Relaxed structures from a DFT study of randomly placed Pt vacancies in Pt2Si (I4/mmm); 6.1 per 100 lattice sites, or 9% of the Pt sites

They can include metastable forms, forms that only their symmetry keeps from distorting, and reference structures, such as a clean host or a free molecule. Many lattices were held, and may come from another functional. Learned potentials proposed many of the starting structures, and made any amorphous part.

A periodic cell (120 Pt and 66 Si atoms), relaxed in PBEsol with the lattice free:
186
Lattice="11.9328 -7.9955 -0.0079 -5.954 -9.9849 -8.4676 3.9642 7.9629 -11.2585" pbc="T T T"
Si -1.812 -2.031 -19.623
Pt 7.961 -10.007 -18.333
Pt 5.95 -8.05 -18.301
Pt 10 -8.031 -18.325
Pt 3.985 -6.034 -18.318
Pt 1.975 -4.055 -18.318
Si 3.839 -7.989 -16.988
Si -0.033 -3.882 -17.05
Si 3.965 -3.857 -17.042
Si 0.04 -0.139 -16.965
Si 7.967 -8.024 -16.935
Pt 7.937 -10 -15.512
Pt 1.954 -7.998 -15.539
Pt 5.922 -7.993 -15.516
Pt 9.966 -8.029 -15.51
Pt 11.99 -6.066 -15.539
Pt 7.978 -6.023 -15.539
Pt -0.006 -5.938 -15.544
Pt 3.978 -5.945 -15.543
Pt -2.041 -4.035 -15.537
Pt 1.982 -3.986 -15.526
Pt 5.981 -4 -15.514
Pt 10.034 -4.044 -15.533
Pt -0.016 -2.053 -15.506
Pt 3.988 -2.043 -15.478
Pt 7.996 -2.043 -15.503
Pt 2.045 -0.034 -15.508
Si 2.151 1.956 -14.195
Si 5.93 -9.98 -14.094
Si 9.938 -10.027 -14.108
Si 1.983 -5.99 -14.126
Si 5.968 -6.003 -14.116
Si 9.996 -6.021 -14.112
Si 1.99 -1.995 -14.078
Si 5.985 -1.997 -14.093
Si 9.974 -2.033 -14.109
Si -1.999 -6.132 -14.032
Pt 7.953 -13.992 -12.691
Pt 5.932 -11.959 -12.668
Pt 0.053 -9.979 -12.697
Pt 3.9 -9.976 -12.719
Pt 7.944 -9.955 -12.671
Pt 1.952 -7.978 -12.688
Pt 5.952 -7.988 -12.669
Pt 9.949 -8.008 -12.668
Pt -0.013 -5.987 -12.719
Pt 3.968 -5.994 -12.688
Pt 7.97 -6.012 -12.694
Pt 11.987 -6.015 -12.697
Pt -2.001 -4.012 -12.72
Pt 2.012 -3.983 -12.676
Pt 5.975 -4.024 -12.672
Pt 9.956 -4.034 -12.675
Pt 7.96 -2.058 -12.661
Pt 11.929 -2.029 -12.67
Pt 2.033 -0.018 -12.663
Pt 5.979 -0.013 -12.696
Pt 9.926 -0.046 -12.671
Pt 7.904 1.942 -12.674
Pt 3.979 1.958 -12.664
Pt 5.957 3.941 -12.679
Pt 1.993 3.961 -12.656
Pt 0.001 -2.008 -12.637
Pt 4.012 -2.002 -12.623
Si -3.764 -8.017 -11.383
Si -0.198 -7.995 -11.394
Si 3.938 -11.986 -11.299
Si 7.958 -11.983 -11.289
Si 3.928 -8.008 -11.259
Si -0.009 -4.027 -11.268
Si 7.965 -7.852 -11.162
Si 7.96 -4.137 -11.179
Si 3.976 -3.995 -11.221
Si 11.926 -3.942 -11.209
Si 11.93 -0.154 -11.176
Si 0.009 -0.021 -11.242
Si 4.138 -0.04 -11.162
Si 7.887 -0.023 -11.246
Si 3.958 3.942 -11.233
Si 7.925 3.798 -11.147
Pt 6.05 -16.01 -9.896
Pt 3.994 -14.003 -9.896
Pt 7.987 -13.993 -9.889
Pt 1.955 -12.005 -9.876
Pt 5.955 -11.98 -9.86
Pt 3.895 -10.003 -9.853
Pt 7.958 -9.984 -9.873
Pt 1.894 -8.009 -9.879
Pt 5.96 -7.97 -9.862
Pt -0.051 -6.019 -9.861
Pt 3.94 -6.021 -9.855
Pt 11.916 -6.039 -9.862
Pt 7.937 -2.003 -9.868
Pt 2.007 -0.025 -9.857
Pt 9.891 -0.016 -9.875
Pt 5.929 3.948 -9.858
Pt 3.913 5.968 -9.862
Pt -3.9 -9.998 -9.84
Pt -0.065 -10.005 -9.819
Pt -1.983 -8.008 -9.804
Pt 9.937 -8.035 -9.822
Pt 9.94 -4.069 -9.842
Pt -1.99 -3.993 -9.841
Pt 1.966 -4.05 -9.824
Pt 5.982 -4.023 -9.846
Pt 0.018 -2.035 -9.807
Pt 3.993 -1.998 -9.796
Pt 4.043 1.912 -9.836
Pt 1.942 3.955 -9.839
Si 13.753 -2.019 -8.554
Si 1.99 -14.009 -8.467
Si 6.012 -14.008 -8.475
Si 5.945 -9.962 -8.467
Si 6.001 -5.971 -8.456
Si 5.978 -1.952 -8.456
Si 9.998 -2.033 -8.517
Si 1.82 -9.986 -8.369
Si 9.889 -6.054 -8.428
Si 1.834 -6.034 -8.383
Si -1.952 -5.945 -8.404
Si 2.018 -2.025 -8.386
Si 2.015 1.985 -8.448
Si 6.004 1.995 -8.437
Si 9.958 -10.138 -8.338
Si -1.972 -9.984 -8.253
Pt 4 -13.996 -7.094
Pt 8.006 -13.95 -7.065
Pt 2 -11.979 -7.071
Pt 6.003 -11.988 -7.065
Pt 3.975 -10.002 -7.06
Pt 7.945 -9.956 -7.077
Pt 1.969 -7.996 -7.074
Pt 5.951 -7.927 -7.082
Pt 3.953 -5.948 -7.074
Pt 9.943 -4.056 -7.075
Pt 5.969 -3.989 -7.06
Pt 7.954 -2.016 -7.077
Pt 11.891 -1.975 -7.051
Pt 9.892 0.003 -7.072
Pt 9.953 -8.015 -7.049
Pt -1.944 -7.925 -7.018
Pt 11.941 -6.024 -7.043
Pt 1.901 -4.066 -7.013
Pt 0.019 -2.038 -7.005
Pt 4.034 -1.886 -6.999
Pt 2.052 0.027 -7.045
Pt 4.022 2.024 -7.047
Pt 1.948 4.005 -7.042
Si 8.14 -11.96 -5.77
Si 0.015 -8.221 -5.79
Si 7.949 -7.821 -5.772
Si 7.959 -4.158 -5.762
Si 7.814 -0.015 -5.755
Si 4.019 -11.994 -5.664
Si 3.961 -7.979 -5.672
Si 3.952 -3.936 -5.669
Si -0.058 -4.007 -5.591
Si 11.92 -3.986 -5.638
Si 0.036 -0.026 -5.644
Si 4.088 0.186 -5.579
Pt 7.961 -9.933 -4.309
Pt 1.955 -7.982 -4.291
Pt 5.958 -7.964 -4.26
Pt 3.933 -5.978 -4.263
Pt 7.948 -2.068 -4.286
Pt 2.045 0.002 -4.259
Pt 9.948 -7.984 -4.241
Pt 7.953 -5.997 -4.222
Pt 11.972 -6.019 -4.223
Pt -1.977 -4.018 -4.242
Pt 1.965 -3.985 -4.232
Pt 5.954 -4.013 -4.245
Pt 9.946 -4.038 -4.243
Pt -0.017 -2 -4.199
Pt 4.017 -1.954 -4.23
Si 1.84 -6 -2.943
Si 9.923 -10.004 -2.833
Si 5.942 -6.007 -2.817
Si 9.964 -6.03 -2.8
Si 2.022 -1.983 -2.819
Si 5.954 -2 -2.811
Pt 9.995 -8.014 -1.386
Pt 7.961 -6.051 -1.367
Pt 5.938 -4.036 -1.404
Pt 0.028 -1.997 -1.398
Pt 3.973 -2.044 -1.356

A periodic cell (120 Pt and 66 Si atoms), relaxed in PBEsol with the lattice free:
186
Lattice="-9.9882 9.9871 -2.8283 5.9401 9.9208 8.4405 7.9626 3.9742 -11.2896" pbc="T T T"
Si 3.9 7.911 -11.276
Si 0.026 12.093 -11.185
Si -0.031 15.789 -11.201
Pt 3.976 5.948 -9.902
Pt 7.971 5.946 -9.873
Pt 5.956 7.956 -9.861
Pt 3.971 9.909 -9.906
Pt 0.008 9.987 -9.877
Pt 2.018 11.92 -9.887
Pt -2.02 11.994 -9.931
Pt 3.923 13.904 -9.899
Pt 1.927 15.918 -9.871
Si 1.984 6.141 -8.58
Si 1.742 13.864 -8.572
Si -1.831 13.952 -8.561
Si 5.961 5.967 -8.471
Si -1.999 9.97 -8.517
Si 5.953 10.065 -8.531
Si 5.902 13.766 -8.54
Si 1.951 17.906 -8.469
Si 1.96 10.026 -8.448
Pt 3.874 13.892 -7.157
Pt 5.979 3.988 -7.058
Pt 3.962 5.995 -7.063
Pt -2.031 7.935 -7.102
Pt 9.93 7.945 -7.094
Pt 1.99 8.02 -7.093
Pt 5.967 7.995 -7.062
Pt -3.97 9.976 -7.064
Pt -0.017 9.978 -7.064
Pt 3.95 9.99 -7.1
Pt 7.944 9.977 -7.058
Pt -1.977 11.969 -7.103
Pt -3.948 13.943 -7.087
Pt 7.876 13.944 -7.076
Pt 1.952 15.894 -7.075
Pt -2.034 15.979 -7.061
Pt 3.984 17.841 -7.073
Pt -0.035 17.93 -7.064
Pt 1.921 19.909 -7.071
Pt 7.967 5.95 -7.046
Pt 5.943 11.933 -7.031
Pt -5.949 11.97 -7.012
Pt -0.025 13.979 -7.014
Si 0.009 7.984 -5.668
Si 3.962 7.99 -5.665
Si 3.88 11.944 -5.734
Si 4.037 15.878 -5.741
Si 7.876 15.853 -5.713
Si 3.938 19.889 -5.662
Si 3.996 3.974 -5.633
Si 7.95 7.969 -5.641
Si 8.07 11.948 -5.575
Si -3.804 11.957 -5.553
Si -0.099 11.98 -5.623
Si -0.015 16.081 -5.539
Pt -0.033 5.961 -4.251
Pt -1.987 7.976 -4.289
Pt -8.01 9.981 -4.276
Pt -4.011 9.951 -4.259
Pt -0.006 9.985 -4.262
Pt 1.95 11.965 -4.282
Pt -4.053 13.931 -4.259
Pt 3.976 13.903 -4.325
Pt 7.91 13.919 -4.255
Pt -2.035 15.918 -4.257
Pt 2.023 15.933 -4.277
Pt 5.913 15.944 -4.265
Pt 9.89 15.883 -4.325
Pt 7.916 17.848 -4.33
Pt 1.932 19.909 -4.279
Pt 3.984 21.896 -4.279
Pt 1.971 3.975 -4.25
Pt 3.971 5.942 -4.23
Pt 2.009 7.967 -4.219
Pt 5.913 7.964 -4.228
Pt 7.961 9.948 -4.233
Pt 3.947 9.994 -4.244
Pt -6.005 11.94 -4.23
Pt 5.962 11.931 -4.222
Pt -0.033 13.959 -4.239
Pt 3.965 17.93 -4.249
Pt 5.969 19.907 -4.229
Si -2.012 10.08 -2.957
Si -2.04 13.794 -2.965
Si 9.908 13.783 -2.954
Si -1.858 17.922 -2.982
Si 1.799 17.902 -2.975
Si -2.024 5.854 -2.927
Si 1.955 13.937 -2.873
Si 1.934 21.881 -2.872
Si 1.984 1.99 -2.849
Si 5.964 5.948 -2.826
Si 1.956 5.995 -2.822
Si -5.988 9.937 -2.83
Si 9.926 9.889 -2.802
Si 1.947 9.978 -2.819
Si 5.945 9.977 -2.812
Si -6.014 13.946 -2.828
Si 5.908 13.954 -2.843
Si 6.033 17.909 -2.769
Pt -2.031 7.946 -1.496
Pt 11.921 13.87 -1.455
Pt -2.042 15.901 -1.472
Pt 3.922 17.885 -1.462
Pt 1.915 19.865 -1.464
Pt -0.001 2.025 -1.431
Pt -2.033 3.961 -1.432
Pt 1.996 3.991 -1.422
Pt -4.003 5.942 -1.436
Pt -0.049 5.963 -1.426
Pt 3.947 6.009 -1.406
Pt -5.946 7.946 -1.433
Pt 1.9 7.987 -1.388
Pt 5.965 7.965 -1.409
Pt -7.96 9.966 -1.425
Pt -3.975 9.951 -1.438
Pt -0.078 9.956 -1.422
Pt 3.939 9.996 -1.386
Pt 7.936 9.954 -1.43
Pt -5.986 11.937 -1.395
Pt 1.929 11.941 -1.374
Pt 9.914 11.92 -1.441
Pt -2.03 11.953 -1.427
Pt 5.904 11.986 -1.379
Pt -4.016 13.931 -1.429
Pt -0.054 13.915 -1.438
Pt 3.897 13.915 -1.449
Pt 7.931 13.937 -1.447
Pt 1.952 15.923 -1.443
Pt 5.912 15.923 -1.404
Pt -0.052 17.878 -1.438
Si -0.023 3.984 0.008
Si -3.876 7.949 0.03
Si 3.933 7.999 0.005
Si -4 11.932 0.029
Si -0.055 11.928 0.034
Si 7.926 11.935 -0.011
Si -4.012 15.934 -0.025
Si -0.047 15.894 -0.029
Si -0.047 19.893 -0.024
Si -0.211 7.97 0.064
Si 3.922 12.11 0.118
Si 3.931 15.752 0.072
Pt 1.997 3.922 1.409
Pt -0.033 5.987 1.399
Pt 3.961 5.973 1.405
Pt 1.93 8.004 1.403
Pt 5.978 7.952 1.373
Pt -0.061 9.943 1.427
Pt 7.956 9.907 1.372
Pt 3.918 9.989 1.427
Pt 9.932 11.913 1.42
Pt 5.929 11.961 1.425
Pt -3.991 13.943 1.412
Pt -0.081 13.895 1.438
Pt 7.93 13.949 1.363
Pt -6.017 15.93 1.405
Pt -2.017 15.92 1.388
Pt 1.923 15.871 1.381
Pt 5.939 15.902 1.394
Pt -4.069 17.917 1.392
Pt -0.061 17.927 1.405
Pt -2.063 19.912 1.357
Pt -2.044 11.905 1.513
Pt 1.967 12.009 1.506
Si 1.966 5.971 2.797
Si 5.932 9.941 2.806
Si 1.895 13.947 2.814
Si 5.875 13.936 2.774
Si -2.082 17.895 2.798
Si 1.936 17.863 2.798
Si 1.916 10.084 2.932
Si -1.98 13.904 2.876
Pt 1.978 7.965 4.211
Pt 3.924 9.96 4.235
Pt 5.864 11.975 4.206
Pt 1.947 15.838 4.185
Pt -2.056 15.881 4.219
Pt -4.092 17.926 4.194
Pt -0.093 17.865 4.201
Si -0.047 15.807 5.535
Si 3.88 11.961 5.571
Si 3.798 7.95 5.721
Pt 3.926 9.959 7.023
Si 5.944 9.928 8.423

A periodic cell (120 Pt and 66 Si atoms), relaxed in PBEsol with the lattice free:
186
Lattice="13.9428 -2.0028 2.831 -1.9771 -13.908 -2.8247 1.981 1.9848 -14.1148" pbc="T T T"
Pt 5.992 -11.926 -15.558
Pt 3.933 -9.938 -15.569
Pt 1.987 -11.952 -15.543
Pt 1.965 -7.909 -15.496
Si 9.987 -9.954 -14.169
Si 1.963 -9.915 -14.102
Si 5.996 -9.931 -14.137
Si 5.958 -5.985 -14.108
Si 1.958 -2.019 -14.088
Si 2.093 -5.965 -14.011
Pt 9.987 -11.952 -12.755
Pt 4 -9.899 -12.755
Pt 13.924 -7.917 -12.752
Pt 1.989 -11.9 -12.694
Pt 5.985 -11.932 -12.724
Pt 13.962 -11.95 -12.709
Pt 8.038 -9.959 -12.732
Pt 11.933 -9.947 -12.724
Pt 6.007 -7.953 -12.701
Pt 1.973 -7.94 -12.661
Pt 7.943 -5.968 -12.718
Pt 11.9 -5.99 -12.705
Pt 1.96 -4.002 -12.668
Pt 5.922 -4.002 -12.725
Pt 9.939 -4.014 -12.709
Pt 3.964 -2.004 -12.697
Pt 7.984 -1.987 -12.674
Pt 1.966 -0.018 -12.697
Pt 5.99 -0.014 -12.718
Pt -0.027 -9.905 -12.646
Si 8.091 -7.953 -11.401
Si 11.864 -7.967 -11.385
Si 4.003 -7.779 -11.39
Si 3.956 -4.122 -11.368
Si 8.094 0.011 -11.386
Si 11.926 0.008 -11.364
Si 4.006 -11.893 -11.305
Si 8.007 -11.917 -11.303
Si 11.958 -11.919 -11.295
Si 7.956 -4.001 -11.301
Si 11.957 -4.012 -11.303
Si 3.977 -0.009 -11.281
Si 0.005 -11.764 -11.173
Si 0.005 -7.927 -11.112
Pt 8.001 -13.919 -9.869
Pt 11.967 -13.919 -9.896
Pt 2.031 -11.867 -9.882
Pt 6.008 -11.924 -9.883
Pt 4.033 -9.895 -9.933
Pt 7.96 -9.923 -9.882
Pt 11.959 -9.932 -9.855
Pt 9.957 -7.96 -9.898
Pt 13.922 -8.002 -9.879
Pt 2.025 -7.933 -9.895
Pt 6.001 -7.94 -9.916
Pt 11.943 -6.009 -9.873
Pt 1.981 -3.991 -9.862
Pt 5.981 -3.968 -9.922
Pt 9.963 -3.991 -9.863
Pt 3.984 -2.006 -9.892
Pt 7.988 -1.972 -9.881
Pt 11.937 -1.99 -9.883
Pt 5.995 0.003 -9.908
Pt 9.981 0.014 -9.924
Pt 13.937 -0.017 -9.911
Pt 9.973 -11.921 -9.842
Pt 7.978 -5.978 -9.837
Pt 3.993 -5.938 -9.847
Pt 13.899 -4.024 -9.806
Pt 1.987 0.022 -9.841
Si 6.013 -13.912 -8.45
Si 2.066 -9.886 -8.487
Si 1.836 -5.961 -8.543
Si 5.976 -5.955 -8.453
Si 5.978 -2 -8.485
Si 9.957 -1.985 -8.459
Si 13.934 -2.013 -8.451
Si 9.995 -13.934 -8.44
Si 5.846 -9.927 -8.393
Si 9.97 -9.921 -8.427
Si 13.929 -6.149 -8.365
Si 9.953 -5.975 -8.425
Si 1.991 -1.999 -8.43
Pt 4.011 -13.913 -7.062
Pt 2.036 -11.895 -7.09
Pt 0.089 -9.934 -7.091
Pt 7.971 -9.943 -7.067
Pt 5.996 -7.953 -7.081
Pt 2.018 -7.903 -7.111
Pt 11.949 -5.997 -7.055
Pt 5.999 -0.008 -7.073
Pt 8.009 -13.941 -7.037
Pt 11.965 -13.921 -7.037
Pt 9.98 -11.953 -7.009
Pt 6.003 -11.922 -7.047
Pt 11.957 -9.968 -7.025
Pt 9.938 -7.935 -6.98
Pt 3.983 -5.96 -7.026
Pt -0.051 -5.917 -7.04
Pt 7.964 -5.93 -6.981
Pt 1.976 -3.994 -7.008
Pt 5.976 -3.965 -7.038
Pt 9.929 -3.962 -7.003
Pt 13.938 -4.018 -7.004
Pt 3.981 -1.995 -7.044
Pt 7.966 -1.998 -7.047
Pt 11.954 -2.018 -7.034
Pt 2.006 0.05 -7.038
Si -0.1 -11.877 -5.769
Si 3.997 -8.11 -5.768
Si 4.006 -11.771 -5.741
Si 11.989 -7.981 -5.658
Si 0.02 -7.935 -5.686
Si 12.104 -12.03 -5.627
Si 7.986 -11.934 -5.602
Si 7.994 -7.946 -5.587
Si 4.093 -4.022 -5.55
Si 11.939 -4.027 -5.598
Si 3.999 0.022 -5.647
Si 7.843 -4.009 -5.517
Pt 0.025 -13.896 -4.269
Pt 3.971 -13.898 -4.295
Pt 1.977 -11.887 -4.302
Pt 11.972 -9.975 -4.273
Pt 7.933 -9.905 -4.257
Pt 2.003 -8.001 -4.307
Pt 7.978 -13.927 -4.176
Pt 5.971 -11.92 -4.214
Pt 10.001 -11.94 -4.232
Pt -0.035 -9.934 -4.224
Pt 4.022 -9.944 -4.207
Pt 5.96 -7.933 -4.233
Pt 4.001 -6.007 -4.219
Pt 11.898 -5.997 -4.226
Pt 0.013 -5.947 -4.194
Pt 2.002 -3.976 -4.232
Pt 9.914 -4.039 -4.181
Pt 13.967 -3.958 -4.168
Pt 4.018 -2.006 -4.243
Pt 7.964 -2.015 -4.241
Pt 11.931 -2.048 -4.199
Pt 1.975 0.028 -4.244
Pt 8.004 -6.021 -4.126
Si 9.953 -9.825 -2.95
Si 2.015 -13.897 -2.866
Si 6 -2.134 -2.892
Si 5.984 -13.919 -2.814
Si 9.971 -13.909 -2.818
Si 1.99 -9.922 -2.833
Si 2.012 -6.002 -2.841
Si 5.982 -6.033 -2.773
Si 1.996 -1.989 -2.843
Si 9.932 -2.018 -2.781
Si 5.971 -9.79 -2.698
Si 10.111 -6.066 -2.684
Si 13.757 -5.979 -2.71
Si 13.924 -1.882 -2.731
Pt 11.954 -13.94 -1.451
Pt 9.999 -11.927 -1.452
Pt 11.959 -9.887 -1.47
Pt 5.993 -11.949 -1.426
Pt 7.963 -10.006 -1.45
Pt 3.965 -9.915 -1.381
Pt 9.902 -8.006 -1.392
Pt 1.996 -7.943 -1.411
Pt -0.003 -5.985 -1.389
Pt 4.005 -5.998 -1.404
Pt 7.944 -6.038 -1.354
Pt 1.982 -3.99 -1.406
Pt 6.001 -4.023 -1.405
Pt 9.933 -4.024 -1.393
Pt 13.922 -3.988 -1.394
Pt 0.008 -1.998 -1.417
Pt 3.998 -2.016 -1.435
Pt 7.937 -1.968 -1.377
Pt 11.947 -1.994 -1.39
Si 11.915 -7.815 -0.107
Si 11.928 -4.139 -0.087
Si 11.938 -11.904 -0.013
Si 7.867 -8.148 0.017
Si 4.001 -4.002 -0.006
Si 7.968 -3.899 0.066
Pt 11.978 -5.986 1.428
Pt 9.949 -3.986 1.414
Pt 11.912 -2.019 1.368
Si 13.926 -2.006 2.785
